Relaxed point defects in WSi2N4 (R3m)

Each is one defect in a periodic cell, named by the atoms that it adds and removes. Nearby atoms may have rearranged, and its site needn't be the most stable one. Unless it was free, the lattice is the bulk crystal's, which may come from another functional.

C in place of one N atom (CN99Si50W25, charge -1), loosely relaxed in r2SCAN+rVV10:
175
Lattice="-7.2117 -4.1637 10.0133 0 8.3273 10.0133 -7.2117 4.1637 -10.0133" pbc="T T T"
N -7.212 4.164 -6.498
N -10.097 2.499 -3.517
N -7.213 2.5 -3.516
N -4.328 2.499 -3.517
N -8.654 4.996 -3.516
N -5.771 4.996 -3.516
N -7.213 7.494 -3.517
Si -8.655 3.331 -3.006
Si -5.77 3.331 -3.006
Si -7.212 5.83 -3.006
N -12.982 0.833 -1.268
N -10.099 0.835 -1.266
N -7.211 0.836 -1.264
N -4.324 0.835 -1.266
N -1.441 0.833 -1.267
N -11.538 3.329 -1.265
N -8.653 3.332 -1.263
N -5.769 3.332 -1.263
N -2.884 3.329 -1.266
N -10.093 5.828 -1.264
N -7.211 5.83 -1.263
N -4.329 5.828 -1.264
N -8.651 8.33 -1.266
N -5.771 8.33 -1.266
N -7.211 10.828 -1.268
W -11.54 0.001 -0.001
W -8.655 0.002 0.001
W -5.768 0.002 0.001
W -2.883 0.001 -0.001
W 0 0.001 -0.001
W -10.098 2.498 0.001
W -7.211 2.498 0.002
W -4.325 2.498 0.001
W -1.441 2.498 -0.001
W -8.654 4.998 0.002
W -5.768 4.998 0.002
W -2.884 4.996 0.001
W -7.211 7.497 0.001
W -4.328 7.495 0
W -5.77 9.995 -0.001
N -12.982 0.833 1.265
N -10.099 0.834 1.266
N -7.211 0.835 1.267
N -4.324 0.835 1.266
N -1.441 0.833 1.265
N -11.539 3.329 1.266
N -8.654 3.332 1.267
N -5.768 3.332 1.267
N -2.883 3.329 1.266
N -10.095 5.829 1.267
N -7.211 5.831 1.267
N -4.328 5.829 1.267
N -8.651 8.331 1.266
N -5.771 8.331 1.266
N -7.211 10.828 1.265
Si -12.981 0.833 3.01
Si -10.096 0.833 3.01
Si -7.212 0.833 3.012
Si -4.328 0.833 3.01
Si -1.443 0.833 3.01
Si -11.539 3.332 3.01
Si -8.655 3.331 3.014
Si -5.769 3.331 3.014
Si -2.885 3.332 3.01
Si -10.097 5.83 3.012
Si -7.212 5.83 3.014
Si -4.327 5.83 3.012
Si -8.655 8.328 3.01
Si -5.769 8.328 3.01
Si -7.212 10.826 3.01
N -11.54 0 3.515
N -8.655 0.002 3.517
N -5.77 0.002 3.517
N -2.885 0 3.515
N -12.982 2.498 3.515
N -10.098 2.498 3.514
N -7.212 2.498 3.515
N -4.326 2.498 3.514
N -1.443 2.498 3.515
N -11.539 4.996 3.517
N -8.655 4.997 3.515
N -5.77 4.997 3.515
N -2.886 4.996 3.517
N -10.096 7.495 3.517
N -7.212 7.496 3.514
N -4.329 7.495 3.517
N -8.655 9.994 3.515
N -5.77 9.994 3.515
N -8.669 3.323 6.444
N -5.756 3.323 6.444
N -7.213 5.845 6.445
N -8.655 -1.665 6.495
N -5.77 -1.665 6.495
N -10.1 0.831 6.494
N -7.213 0.834 6.492
N -4.325 0.83 6.495
N -11.543 3.33 6.494
N -2.882 3.33 6.494
N -12.982 5.829 6.495
N -10.097 5.829 6.492
N -4.328 5.829 6.492
N -1.443 5.829 6.495
N -11.539 8.328 6.495
N -8.655 8.331 6.494
N -5.77 8.331 6.495
N -2.886 8.328 6.495
Si -10.097 -0.831 7.005
Si -7.212 -0.828 7.003
Si -4.327 -0.831 7.005
Si -11.538 1.666 7.006
Si -8.655 1.675 7
Si -5.769 1.674 7.001
Si -2.886 1.666 7.006
Si -12.98 4.163 7.005
Si -10.09 4.159 7
Si -7.212 4.164 6.976
Si -4.335 4.159 7
Si -1.444 4.163 7.005
Si -11.535 6.66 7.003
Si -8.647 6.658 7
Si -5.778 6.658 7
Si -2.889 6.66 7.003
Si -10.095 9.16 7.005
Si -7.212 9.159 7.006
Si -4.329 9.16 7.005
N -7.211 -0.837 8.745
N -8.659 1.663 8.744
N -5.764 1.662 8.744
N -10.103 4.162 8.743
N -4.32 4.162 8.744
N -11.542 6.665 8.746
N -8.654 6.67 8.743
N -5.769 6.669 8.744
N -2.88 6.665 8.745
C -7.211 4.164 8.764
W -5.77 -1.666 10.012
W -7.212 0.829 10.01
W -4.327 0.833 10.013
W -8.656 3.335 10.017
W -5.767 3.332 10.017
W -2.883 3.332 10.013
W -10.096 5.831 10.01
W -7.213 5.829 10.017
W -4.325 5.832 10.009
W -1.441 5.832 10.012
N -7.211 -0.836 11.278
N -8.65 1.651 11.281
N -5.772 1.65 11.281
N -10.11 4.176 11.282
N -7.211 4.164 11.291
N -4.313 4.176 11.281
N -11.541 6.664 11.277
N -8.669 6.669 11.281
N -5.754 6.668 11.281
N -2.881 6.665 11.278
Si -7.212 -0.83 13.022
Si -8.654 1.665 13.019
Si -5.77 1.665 13.02
Si -10.098 4.165 13.02
Si -7.212 4.164 13.026
Si -4.326 4.165 13.02
Si -11.537 6.662 13.022
Si -8.656 6.663 13.02
Si -5.769 6.663 13.019
Si -2.887 6.662 13.022
N -7.212 0.832 13.534
N -8.657 3.33 13.533
N -5.767 3.33 13.533
N -10.098 5.83 13.534
N -7.212 5.832 13.533
N -4.327 5.83 13.534
N -7.213 4.164 16.507
Si -7.212 2.498 17.016
Si -8.655 4.997 17.016
Si -5.769 4.997 17.016
